Relaxed structures: P6/mmm SrPd5(0001) on Pm-3m Sc3InN(100)

5 cells of SrPd5(0001) on 6 of Sc3InN(100), with [1-100] along [010]; the film is strained by −0.8% and −4.6% in the plane and +2.5% along its normal. The learned potential PET-MAD placed the film on the substrate, for up to three pairs of terminations. DFT then relaxed up to 6 Å on each side of the interface, with the rest of the substrate held and the rest of the film rigid, and the same atoms of each slab alone.

The interface (18 In, 18 N, 75 Pd, 54 Sc and 15 Sr atoms), relaxed in r2SCAN+rVV10:
180
Lattice="-8.9061 0 0 -4.453 -13.3591 0 0 0 38.4" pbc="T T F"
Sc -11.131 -11.133 6.986
Sc -6.678 -11.133 6.986
Sc -11.131 -6.68 6.986
Sc -6.678 -6.68 6.986
Sc -6.678 -2.227 6.986
Sc -2.225 -2.227 6.986
In -8.907 -8.91 7.073
In -4.454 -8.91 7.073
In -8.907 -4.457 7.073
In -4.454 -4.457 7.073
In -4.454 -0.004 7.073
In -0.001 -0.004 7.073
N -11.133 -11.137 9.168
Sc -8.904 -11.135 9.153
N -6.68 -11.137 9.168
Sc -4.451 -11.135 9.153
Sc -11.13 -8.91 9.155
Sc -6.677 -8.91 9.155
N -11.133 -6.684 9.168
Sc -8.904 -6.682 9.153
N -6.68 -6.684 9.168
Sc -4.451 -6.682 9.153
Sc -6.677 -4.457 9.155
Sc -2.224 -4.457 9.155
Sc -8.904 -2.229 9.153
N -6.68 -2.231 9.168
Sc -4.451 -2.229 9.153
N -2.227 -2.231 9.168
Sc -6.677 -0.004 9.155
Sc -2.224 -0.004 9.155
Sc -11.13 -11.131 11.379
Sc -6.677 -11.131 11.379
In -8.906 -8.909 11.415
In -4.453 -8.909 11.415
Sc -11.13 -6.679 11.379
Sc -6.677 -6.679 11.379
In -8.906 -4.456 11.415
In -4.453 -4.456 11.415
Sc -6.677 -2.225 11.379
Sc -2.224 -2.225 11.379
In -8.906 -0.003 11.415
In -4.453 -0.003 11.415
N -11.133 -11.133 13.6
Sc -8.906 -11.133 13.6
N -6.679 -11.133 13.6
Sc -4.453 -11.133 13.6
Sc -11.133 -8.906 13.6
Sc -6.679 -8.906 13.6
Sc -8.906 -6.679 13.6
N -6.679 -6.679 13.6
Sc -4.453 -6.679 13.6
N -2.227 -6.679 13.6
Sc -6.679 -4.453 13.6
Sc -2.227 -4.453 13.6
Sc -8.906 -2.227 13.6
N -6.679 -2.227 13.6
Sc -4.453 -2.227 13.6
N -2.227 -2.227 13.6
Sc -6.679 0 13.6
Sc -2.227 0 13.6
In -8.911 -13.357 15.814
In -4.452 -13.356 15.814
In -8.909 -8.915 15.819
In -4.453 -8.915 15.816
Sc -11.134 -6.689 15.824
Sc -6.68 -6.683 15.83
In -8.905 -4.45 15.812
In -4.457 -4.45 15.812
Sc -2.228 -2.224 15.849
Sc -11.133 -11.134 15.857
Sc -6.682 -11.108 15.863
Sc -6.681 -2.255 15.863
N -11.136 -11.139 17.924
N -6.684 -11.102 17.919
N -6.683 -6.694 17.881
N -2.23 -6.677 17.878
N -6.683 -2.26 17.92
N -2.23 -2.209 17.883
Sc -8.945 -6.688 18.168
Sc -4.419 -6.684 18.172
Sc -2.23 -4.429 18.188
Sc -6.681 -0.018 18.176
Sc -2.233 -0.011 18.175
Sc -11.142 -8.949 18.259
Sc -6.673 -8.859 18.294
Sc -6.685 -4.518 18.301
Sc -8.904 -11.112 18.364
Sc -4.458 -11.119 18.358
Sc -8.855 -2.211 18.425
Sc -4.514 -2.216 18.422
Pd -8.772 -13.315 19.901
Pd -4.594 -13.313 19.896
Pd -4.133 -9.003 20.044
Pd -9.258 -4.309 19.955
Pd -4.12 -4.317 19.957
Pd -2.241 -2.127 20.046
Pd -11.121 -11.527 20.146
Pd -6.674 -11.408 20.109
Pd -9.287 -9.02 20.068
Pd -11.143 -6.77 20.06
Pd -8.048 -6.579 20.484
Pd -5.399 -6.562 20.466
Pd -6.691 -3.669 20.617
Pd -6.686 -1.032 20.562
Pd -6.712 -8.856 20.777
Pd -9.068 -2.159 21.775
Pd -4.313 -2.16 21.792
Pd -8.179 -10.467 22.267
Pd -5.224 -10.45 22.274
Pd -12.555 -12.798 22.36
Pd -9.755 -12.801 22.362
Pd -9.76 -7.366 22.376
Pd -3.662 -7.358 22.358
Pd -8.199 -4.82 22.48
Pd -5.194 -4.83 22.481
Sr -6.697 -13.208 22.651
Sr -2.244 -4.563 22.653
Sr -11.161 -10.049 22.797
Sr -6.705 -7.522 23.228
Sr -6.7 -2.154 23.329
Pd -6.706 -10.244 24.622
Pd -8.962 -0.812 24.648
Pd -11.158 -12.804 24.713
Pd -8.918 -11.535 24.666
Pd -4.494 -11.537 24.666
Pd -8.954 -8.878 24.657
Pd -4.458 -8.878 24.659
Pd -11.16 -7.498 24.677
Pd -8.976 -6.154 24.722
Pd -4.434 -6.156 24.722
Pd -8.971 -3.495 24.696
Pd -4.436 -3.496 24.695
Pd -2.251 -2.16 24.657
Pd -4.444 -0.811 24.652
Pd -6.705 -4.847 24.75
Pd -12.64 -12.86 26.944
Pd -9.678 -12.859 26.943
Sr -6.706 -12.86 26.904
Sr -11.159 -10.188 26.904
Pd -8.187 -10.188 26.944
Pd -5.225 -10.187 26.943
Pd -9.678 -7.515 26.943
Sr -6.706 -7.516 26.904
Pd -3.734 -7.516 26.944
Pd -8.187 -4.844 26.944
Pd -5.225 -4.843 26.943
Sr -2.253 -4.844 26.904
Sr -6.706 -2.172 26.904
Pd -3.734 -2.172 26.944
Pd -0.772 -2.171 26.943
Pd -11.159 -12.861 29.174
Pd -8.932 -11.523 29.172
Pd -4.478 -11.523 29.173
Pd -6.705 -10.189 29.174
Pd -8.931 -8.851 29.173
Pd -4.479 -8.851 29.172
Pd -11.159 -7.517 29.174
Pd -8.932 -6.179 29.172
Pd -4.478 -6.179 29.173
Pd -6.705 -4.845 29.174
Pd -8.931 -3.507 29.173
Pd -4.479 -3.508 29.172
Pd -2.252 -2.173 29.174
Pd -8.932 -0.836 29.172
Pd -4.478 -0.835 29.173
Sr -6.705 -12.854 31.176
Sr -11.159 -10.182 31.176
Sr -6.705 -7.51 31.176
Sr -2.252 -4.838 31.176
Sr -6.706 -2.166 31.176
Pd -12.624 -12.854 31.436
Pd -9.695 -12.853 31.436
Pd -8.171 -10.182 31.436
Pd -5.242 -10.181 31.436
Pd -9.695 -7.509 31.436
Pd -3.718 -7.51 31.436
Pd -8.171 -4.839 31.436
Pd -5.242 -4.837 31.436
Pd -3.718 -2.167 31.436
Pd -0.789 -2.166 31.436

The strained slab of P6/mmm SrPd5(0001) alone (75 Pd and 15 Sr atoms), relaxed in r2SCAN+rVV10:
90
Lattice="-8.9061 0 0 -4.453 -13.3591 0 0 0 25.6" pbc="T T F"
Pd -11.17 -12.869 7.222
Pd -6.717 -10.197 7.222
Pd -11.17 -7.526 7.222
Pd -6.717 -4.854 7.222
Pd -2.264 -2.182 7.222
Pd -8.943 -11.533 7.26
Pd -4.49 -11.533 7.258
Pd -8.943 -8.861 7.258
Pd -4.491 -8.861 7.26
Pd -8.944 -6.189 7.26
Pd -4.489 -6.189 7.259
Pd -8.943 -3.517 7.259
Pd -4.49 -3.518 7.26
Pd -8.944 -0.845 7.26
Pd -4.491 -0.846 7.259
Sr -6.718 -12.87 9.344
Sr -11.17 -10.198 9.343
Sr -6.718 -7.525 9.344
Sr -2.265 -4.854 9.345
Sr -6.717 -2.183 9.344
Pd -12.637 -12.867 9.48
Pd -9.701 -12.872 9.48
Pd -8.185 -10.195 9.48
Pd -5.249 -10.2 9.48
Pd -9.702 -7.529 9.48
Pd -3.732 -7.525 9.48
Pd -8.185 -4.852 9.48
Pd -5.249 -4.856 9.48
Pd -3.731 -2.181 9.48
Pd -0.796 -2.184 9.48
Pd -11.17 -12.87 11.687
Pd -8.944 -11.534 11.679
Pd -4.491 -11.534 11.683
Pd -6.717 -10.198 11.687
Pd -8.944 -8.862 11.683
Pd -4.491 -8.862 11.679
Pd -11.17 -7.526 11.687
Pd -8.944 -6.19 11.679
Pd -4.49 -6.19 11.683
Pd -6.717 -4.854 11.687
Pd -8.944 -3.519 11.683
Pd -4.491 -3.518 11.679
Pd -2.264 -2.182 11.687
Pd -8.943 -0.847 11.679
Pd -4.491 -0.847 11.683
Pd -12.651 -12.871 13.915
Pd -9.689 -12.87 13.914
Sr -6.717 -12.871 13.874
Sr -11.17 -10.2 13.874
Pd -8.198 -10.199 13.915
Pd -5.236 -10.198 13.914
Pd -9.689 -7.527 13.914
Sr -6.717 -7.528 13.874
Pd -3.745 -7.528 13.915
Pd -8.198 -4.856 13.915
Pd -5.236 -4.855 13.914
Sr -2.264 -4.856 13.874
Sr -6.717 -2.184 13.874
Pd -3.745 -2.184 13.915
Pd -0.783 -2.183 13.914
Pd -11.169 -12.872 16.144
Pd -8.943 -11.535 16.142
Pd -4.489 -11.534 16.143
Pd -6.716 -10.2 16.144
Pd -8.943 -8.863 16.143
Pd -4.49 -8.863 16.142
Pd -11.169 -7.529 16.144
Pd -8.943 -6.191 16.142
Pd -4.489 -6.191 16.143
Pd -6.716 -4.857 16.144
Pd -8.943 -3.519 16.143
Pd -4.49 -3.519 16.142
Pd -2.264 -2.185 16.144
Pd -8.943 -0.847 16.142
Pd -4.489 -0.847 16.143
Sr -6.716 -12.865 18.147
Sr -11.169 -10.193 18.147
Sr -6.716 -7.521 18.147
Sr -2.264 -4.85 18.147
Sr -6.716 -2.178 18.147
Pd -12.635 -12.866 18.407
Pd -9.706 -12.864 18.407
Pd -8.182 -10.194 18.407
Pd -5.253 -10.193 18.407
Pd -9.706 -7.521 18.407
Pd -3.729 -7.522 18.407
Pd -8.182 -4.85 18.407
Pd -5.253 -4.849 18.407
Pd -3.729 -2.178 18.407
Pd -0.8 -2.177 18.407

The interface (18 In, 18 N, 75 Pd, 54 Sc and 15 Sr atoms), relaxed in r2SCAN+rVV10:
180
Lattice="-8.9061 0 0 -4.453 -13.3591 0 0 0 38.4" pbc="T T F"
Sc -8.907 -11.138 6.928
Sc -4.454 -11.138 6.928
Sc -11.132 -8.91 6.928
Sc -6.679 -8.91 6.928
Sc -8.907 -6.685 6.928
Sc -4.454 -6.685 6.928
Sc -6.679 -4.457 6.928
Sc -2.226 -4.457 6.928
Sc -8.907 -2.232 6.928
Sc -4.454 -2.232 6.928
Sc -6.679 -0.004 6.928
Sc -2.226 -0.004 6.928
N -11.133 -11.14 7.035
N -6.68 -11.14 7.035
N -11.133 -6.687 7.035
N -6.68 -6.687 7.035
N -6.68 -2.234 7.035
N -2.227 -2.234 7.035
Sc -11.13 -11.131 9.218
Sc -6.677 -11.131 9.218
In -8.904 -8.909 9.192
In -4.451 -8.909 9.192
Sc -11.13 -6.679 9.218
Sc -6.677 -6.679 9.218
In -8.904 -4.456 9.192
In -4.451 -4.456 9.192
Sc -6.677 -2.225 9.218
Sc -2.224 -2.225 9.218
In -8.904 -0.003 9.192
In -4.451 -0.003 9.192
N -11.133 -11.133 11.439
Sc -8.906 -11.133 11.439
N -6.679 -11.133 11.439
Sc -4.453 -11.133 11.439
Sc -11.133 -8.906 11.439
Sc -6.679 -8.906 11.439
Sc -8.906 -6.679 11.439
N -6.679 -6.679 11.439
Sc -4.453 -6.679 11.439
N -2.227 -6.679 11.439
Sc -6.679 -4.453 11.439
Sc -2.227 -4.453 11.439
Sc -8.906 -2.227 11.439
N -6.679 -2.227 11.439
Sc -4.453 -2.227 11.439
N -2.227 -2.227 11.439
Sc -6.679 0 11.439
Sc -2.227 0 11.439
In -8.896 -8.927 13.629
In -4.439 -8.921 13.63
Sc -11.114 -11.174 13.664
Sc -6.677 -11.169 13.665
Sc -11.123 -6.678 13.664
Sc -6.67 -6.68 13.669
In -8.896 -4.466 13.656
In -4.449 -4.457 13.664
Sc -6.659 -2.251 13.698
Sc -2.233 -2.243 13.698
In -8.898 -0.03 13.658
In -4.446 -0.039 13.67
Sc -4.424 -11.156 15.85
Sc -11.088 -8.941 15.822
Sc -6.667 -8.936 15.825
N -11.098 -11.181 15.852
Sc -8.891 -11.186 15.895
N -6.671 -11.158 15.861
N -11.114 -6.71 15.853
Sc -8.884 -6.731 15.866
N -6.659 -6.732 15.894
Sc -4.434 -6.713 15.867
Sc -6.659 -4.509 15.938
Sc -2.219 -4.483 15.918
Sc -8.895 -2.266 15.898
N -6.673 -2.278 15.946
N -2.21 -2.263 15.943
Sc -6.667 -0.049 15.923
Sc -2.213 -0.031 15.937
Sc -4.445 -2.278 16.019
In -4.298 -8.938 17.846
In -8.972 -8.943 17.94
In -8.908 -4.636 17.914
In -4.426 -13.241 17.97
In -4.446 -4.616 17.999
In -4.429 -0.077 18.054
Sc -11.067 -11.144 18.187
Sc -6.648 -10.966 18.164
Sc -11.085 -6.733 18.184
Sc -6.611 -6.979 18.314
Sc -6.922 -2.343 18.406
Sc -2.065 -2.226 18.384
Pd -2.356 -4.44 19.742
Pd -4.641 -2.627 19.72
Pd -4.226 -6.706 19.83
Pd -8.868 -6.616 19.837
Pd -6.461 -4.88 19.809
Pd -8.995 -11.409 19.879
Pd -10.988 -8.845 19.867
Pd -6.426 -0.265 19.887
Pd -12.547 -11.571 20.155
Pd -7.623 -9.062 20.169
Pd -8.698 -3.531 20.216
Pd -3.013 -0.628 20.242
Pd -4.997 -9.221 20.287
Pd -9.218 -0.947 20.296
Pd -6.245 -11.696 20.429
Pd -4.768 -5.12 21.997
Pd -9.304 -13.271 22.138
Pd -9.335 -8.04 22.124
Pd -3.277 -2.662 22.111
Pd -3.347 -7.975 22.162
Pd -7.811 -5.281 22.15
Pd -12.242 -13.246 22.295
Pd -7.794 -10.639 22.323
Pd -4.826 -10.653 22.439
Pd -9.428 -2.547 22.425
Sr -6.358 -2.581 22.5
Sr -10.752 -10.628 22.631
Sr -1.837 -5.364 22.626
Sr -6.314 -7.84 22.675
Sr -6.333 -13.307 22.997
Pd -10.764 -13.317 24.525
Pd -8.565 -9.283 24.545
Pd -10.775 -7.947 24.503
Pd -8.54 -6.63 24.507
Pd -4.086 -6.597 24.484
Pd -6.314 -5.275 24.46
Pd -8.548 -3.973 24.547
Pd -4.113 -3.959 24.471
Pd -4.135 -1.315 24.494
Pd -8.572 -11.972 24.562
Pd -4.061 -11.955 24.624
Pd -6.333 -10.6 24.603
Pd -4.09 -9.26 24.579
Pd -1.903 -2.653 24.61
Pd -8.521 -1.298 24.599
Pd -12.266 -13.302 26.795
Pd -9.305 -13.301 26.794
Sr -6.333 -13.302 26.755
Sr -10.786 -10.63 26.755
Pd -7.813 -10.63 26.795
Pd -4.852 -10.629 26.794
Pd -9.305 -7.957 26.794
Sr -6.332 -7.958 26.755
Pd -3.36 -7.958 26.795
Pd -7.813 -5.286 26.795
Pd -4.852 -5.285 26.794
Sr -1.879 -5.286 26.755
Pd -9.305 -2.614 26.794
Sr -6.332 -2.615 26.755
Pd -3.36 -2.615 26.795
Pd -10.785 -13.303 29.024
Pd -8.558 -11.965 29.023
Pd -4.105 -11.965 29.023
Pd -6.332 -10.631 29.024
Pd -8.558 -9.293 29.023
Pd -4.105 -9.293 29.023
Pd -10.785 -7.959 29.024
Pd -8.558 -6.622 29.023
Pd -4.105 -6.621 29.023
Pd -6.332 -5.287 29.024
Pd -8.558 -3.949 29.023
Pd -4.105 -3.95 29.023
Pd -1.879 -2.615 29.024
Pd -8.558 -1.278 29.023
Pd -4.105 -1.278 29.023
Sr -6.332 -13.296 31.027
Sr -10.785 -10.624 31.027
Sr -6.332 -7.952 31.027
Sr -1.879 -5.28 31.027
Sr -6.332 -2.608 31.027
Pd -12.25 -13.296 31.287
Pd -9.322 -13.295 31.287
Pd -7.797 -10.624 31.287
Pd -4.869 -10.623 31.287
Pd -9.322 -7.951 31.287
Pd -3.344 -7.952 31.287
Pd -7.797 -5.281 31.287
Pd -4.869 -5.279 31.287
Pd -9.322 -2.608 31.287
Pd -3.344 -2.609 31.287

The interface (18 In, 18 N, 75 Pd, 54 Sc and 15 Sr atoms), relaxed in r2SCAN+rVV10:
180
Lattice="-8.9061 0 0 -4.453 -13.3591 0 0 0 38.4" pbc="T T F"
Sc -11.131 -11.133 6.866
Sc -6.678 -11.133 6.866
Sc -11.131 -6.68 6.866
Sc -6.678 -6.68 6.866
Sc -6.678 -2.227 6.866
Sc -2.225 -2.227 6.866
In -8.907 -8.91 6.953
In -4.454 -8.91 6.953
In -8.907 -4.457 6.953
In -4.454 -4.457 6.953
In -4.454 -0.004 6.953
In -0.001 -0.004 6.953
N -11.133 -11.137 9.047
Sc -8.904 -11.135 9.033
N -6.68 -11.137 9.047
Sc -4.451 -11.135 9.033
Sc -11.13 -8.91 9.035
Sc -6.677 -8.91 9.035
N -11.133 -6.684 9.047
Sc -8.904 -6.682 9.033
N -6.68 -6.684 9.047
Sc -4.451 -6.682 9.033
Sc -6.677 -4.457 9.035
Sc -2.224 -4.457 9.035
Sc -8.904 -2.229 9.033
N -6.68 -2.231 9.047
Sc -4.451 -2.229 9.033
N -2.227 -2.231 9.047
Sc -6.677 -0.004 9.035
Sc -2.224 -0.004 9.035
Sc -11.13 -11.131 11.258
Sc -6.677 -11.131 11.258
In -8.906 -8.909 11.295
In -4.453 -8.909 11.295
Sc -11.13 -6.679 11.258
Sc -6.677 -6.679 11.258
In -8.906 -4.456 11.295
In -4.453 -4.456 11.295
Sc -6.677 -2.225 11.258
Sc -2.224 -2.225 11.258
In -8.906 -0.003 11.295
In -4.453 -0.003 11.295
N -11.133 -11.133 13.48
Sc -8.906 -11.133 13.48
N -6.679 -11.133 13.48
Sc -4.453 -11.133 13.48
Sc -11.133 -8.906 13.48
Sc -6.679 -8.906 13.48
Sc -8.906 -6.679 13.48
N -6.679 -6.679 13.48
Sc -4.453 -6.679 13.48
N -2.227 -6.679 13.48
Sc -6.679 -4.453 13.48
Sc -2.227 -4.453 13.48
Sc -8.906 -2.227 13.48
N -6.679 -2.227 13.48
Sc -4.453 -2.227 13.48
N -2.227 -2.227 13.48
Sc -6.679 0 13.48
Sc -2.227 0 13.48
Sc -11.133 -11.164 15.749
Sc -6.679 -11.097 15.698
In -8.923 -8.904 15.688
In -4.436 -8.905 15.687
Sc -6.68 -6.68 15.686
Sc -2.227 -6.679 15.735
In -8.924 -4.454 15.688
In -4.437 -4.455 15.687
Sc -6.681 -2.262 15.699
Sc -2.227 -2.194 15.75
In -4.454 0 15.711
In -0.001 0 15.712
N -6.682 -10.972 17.755
N -6.68 -6.68 17.759
N -6.68 -2.388 17.756
N -11.135 -11.254 17.874
N -2.228 -6.679 17.874
N -2.229 -2.103 17.874
Sc -6.681 -8.82 18.043
Sc -6.678 -4.539 18.042
Sc -6.681 -13.246 18.053
Sc -8.884 -11.079 18.124
Sc -4.477 -11.078 18.122
Sc -11.132 -8.975 18.116
Sc -8.949 -6.676 18.058
Sc -4.413 -6.683 18.056
Sc -2.232 -4.382 18.115
Sc -8.885 -2.28 18.125
Sc -4.479 -2.277 18.124
Sc -6.681 -0.111 18.053
Pd -9.279 -9.115 19.972
Pd -4.094 -9.106 19.963
Pd -9.282 -4.247 19.968
Pd -4.091 -4.24 19.97
Pd -8.108 -12.305 20.218
Pd -5.27 -12.3 20.219
Pd -8.107 -1.038 20.214
Pd -5.266 -1.048 20.218
Pd -8.03 -6.679 20.381
Pd -5.35 -6.671 20.375
Sr -11.142 -11.741 20.884
Sr -2.235 -6.677 20.865
Sr -2.231 -1.609 20.886
Sr -6.686 -9.475 21.257
Sr -6.689 -3.872 21.252
Pd -11.143 -9.287 22.378
Pd -2.235 -4.064 22.378
Pd -6.689 -12.067 22.594
Pd -8.945 -10.693 22.58
Pd -4.433 -10.693 22.591
Pd -8.924 -8.009 22.621
Pd -4.455 -8.007 22.61
Pd -8.922 -5.342 22.613
Pd -4.454 -5.341 22.618
Pd -8.944 -2.658 22.589
Pd -4.432 -2.656 22.58
Pd -6.69 -1.282 22.591
Pd -8.915 -13.354 22.663
Pd -4.463 -13.355 22.66
Pd -6.689 -6.674 22.764
Pd -9.705 -9.349 24.808
Pd -3.672 -9.34 24.807
Pd -9.707 -4.008 24.807
Pd -3.675 -4.002 24.807
Pd -8.167 -12.004 24.857
Pd -5.215 -12.006 24.858
Pd -8.21 -6.672 24.892
Pd -5.168 -6.677 24.891
Pd -8.165 -1.343 24.858
Pd -5.214 -1.345 24.857
Sr -11.144 -12.028 25.004
Sr -2.236 -6.674 25.003
Sr -2.237 -1.321 25.004
Sr -6.689 -9.338 25.108
Sr -6.689 -4.011 25.106
Pd -8.914 -13.355 27.111
Pd -4.465 -13.354 27.109
Pd -6.689 -12.018 27.103
Pd -8.918 -10.682 27.109
Pd -4.461 -10.683 27.111
Pd -11.143 -9.346 27.103
Pd -8.914 -8.011 27.111
Pd -4.465 -8.011 27.109
Pd -6.69 -6.674 27.103
Pd -8.918 -5.339 27.109
Pd -4.461 -5.339 27.111
Pd -2.236 -4.002 27.103
Pd -8.914 -2.667 27.111
Pd -4.465 -2.667 27.109
Pd -6.69 -1.33 27.103
Pd -8.159 -12.014 29.328
Pd -5.215 -12.014 29.326
Pd -9.668 -9.342 29.326
Pd -3.706 -9.342 29.328
Pd -8.159 -6.67 29.328
Pd -5.215 -6.67 29.326
Pd -9.668 -3.998 29.326
Pd -3.706 -3.998 29.328
Pd -8.159 -1.326 29.328
Pd -5.215 -1.327 29.326
Sr -11.14 -12.014 29.386
Sr -6.687 -9.342 29.386
Sr -2.234 -6.67 29.386
Sr -6.687 -3.998 29.386
Sr -2.234 -1.327 29.386
Pd -8.922 -13.347 31.562
Pd -4.46 -13.347 31.56
Pd -6.691 -12.021 31.599
Pd -8.913 -10.676 31.56
Pd -4.469 -10.675 31.562
Pd -11.144 -9.349 31.599
Pd -8.922 -8.004 31.562
Pd -4.46 -8.004 31.56
Pd -6.691 -6.678 31.599
Pd -8.913 -5.332 31.56
Pd -4.469 -5.332 31.562
Pd -2.238 -4.006 31.599
Pd -8.922 -2.66 31.562
Pd -4.46 -2.66 31.56
Pd -6.691 -1.334 31.599

The strained slab of P6/mmm SrPd5(0001) alone (75 Pd and 15 Sr atoms), relaxed in r2SCAN+rVV10:
90
Lattice="-8.9061 0 0 -4.453 -13.3591 0 0 0 25.6" pbc="T T F"
Pd -8.157 -12.014 7.175
Pd -5.233 -12.023 7.175
Pd -9.686 -9.351 7.175
Pd -3.704 -9.342 7.175
Pd -8.157 -6.67 7.175
Pd -5.233 -6.679 7.175
Pd -9.686 -4.008 7.175
Pd -3.704 -3.999 7.175
Pd -8.157 -1.327 7.175
Pd -5.233 -1.336 7.175
Sr -11.148 -12.019 7.488
Sr -6.695 -9.347 7.488
Sr -2.242 -6.675 7.488
Sr -6.695 -4.003 7.488
Sr -2.242 -1.331 7.488
Pd -8.922 -13.355 9.454
Pd -4.469 -13.355 9.453
Pd -6.696 -12.019 9.457
Pd -8.922 -10.683 9.453
Pd -4.469 -10.683 9.454
Pd -11.149 -9.347 9.457
Pd -8.922 -8.011 9.454
Pd -4.469 -8.011 9.453
Pd -6.696 -6.676 9.457
Pd -8.922 -5.339 9.453
Pd -4.469 -5.339 9.454
Pd -2.242 -4.004 9.457
Pd -8.922 -2.667 9.454
Pd -4.469 -2.667 9.453
Pd -6.696 -1.332 9.457
Sr -11.149 -12.02 11.737
Pd -8.173 -12.017 11.683
Pd -5.218 -12.023 11.683
Pd -9.672 -9.351 11.683
Sr -6.696 -9.348 11.737
Pd -3.72 -9.346 11.683
Pd -8.173 -6.674 11.683
Pd -5.218 -6.679 11.683
Sr -2.243 -6.677 11.737
Pd -9.672 -4.007 11.683
Sr -6.696 -4.005 11.737
Pd -3.72 -4.002 11.683
Pd -8.173 -1.33 11.683
Pd -5.218 -1.335 11.683
Sr -2.243 -1.333 11.737
Pd -8.921 -13.358 13.918
Pd -4.471 -13.357 13.917
Pd -6.696 -12.021 13.911
Pd -8.924 -10.685 13.917
Pd -4.467 -10.686 13.918
Pd -11.149 -9.349 13.911
Pd -8.921 -8.014 13.918
Pd -4.471 -8.014 13.917
Pd -6.696 -6.677 13.911
Pd -8.924 -5.342 13.917
Pd -4.467 -5.342 13.918
Pd -2.243 -4.005 13.911
Pd -8.921 -2.67 13.918
Pd -4.471 -2.67 13.917
Pd -6.696 -1.333 13.911
Pd -8.165 -12.017 16.135
Pd -5.221 -12.017 16.134
Pd -9.674 -9.345 16.134
Pd -3.712 -9.345 16.135
Pd -8.165 -6.673 16.135
Pd -5.221 -6.673 16.134
Pd -9.674 -4.001 16.134
Pd -3.712 -4.001 16.135
Pd -8.165 -1.329 16.135
Pd -5.221 -1.33 16.134
Sr -11.146 -12.017 16.194
Sr -6.693 -9.345 16.194
Sr -2.24 -6.673 16.194
Sr -6.693 -4.001 16.194
Sr -2.24 -1.329 16.194
Pd -8.929 -13.35 18.37
Pd -4.466 -13.35 18.368
Pd -6.697 -12.024 18.407
Pd -8.919 -10.679 18.368
Pd -4.476 -10.678 18.37
Pd -11.15 -9.352 18.407
Pd -8.929 -8.007 18.37
Pd -4.466 -8.007 18.368
Pd -6.697 -6.68 18.407
Pd -8.919 -5.335 18.368
Pd -4.476 -5.335 18.37
Pd -2.244 -4.009 18.407
Pd -8.929 -2.663 18.37
Pd -4.466 -2.663 18.368
Pd -6.697 -1.337 18.407
